Relaxed surfaces of SNa7Br2 (P4/mmm)

Miller indices refer to the conventional cell with roughly a = 4.5 Å, c = 13.4 Å. A slab's termination, or an adsorbate's site, needn't be the most stable one. Unless it was free, the lattice is the bulk crystal's, which may come from another functional.

A (001) slab (2 Br, 7 Na and 1 S atoms), relaxed in r2SCAN+rVV10 with the first 3 atoms held:
10
Lattice="4.7169 0 0 0 4.7169 0 0 0 27.3293" pbc="T T F"
Br 2.358 2.358 13.682
Na 2.358 0 15.202
Na 0 2.358 15.202
Na 0 0 7.149
Na 2.358 2.358 8.944
Na 0 0 10.787
S 0 0 16.782
Na 2.358 0 18.399
Na 0 2.358 18.399
Br 2.358 2.358 19.845
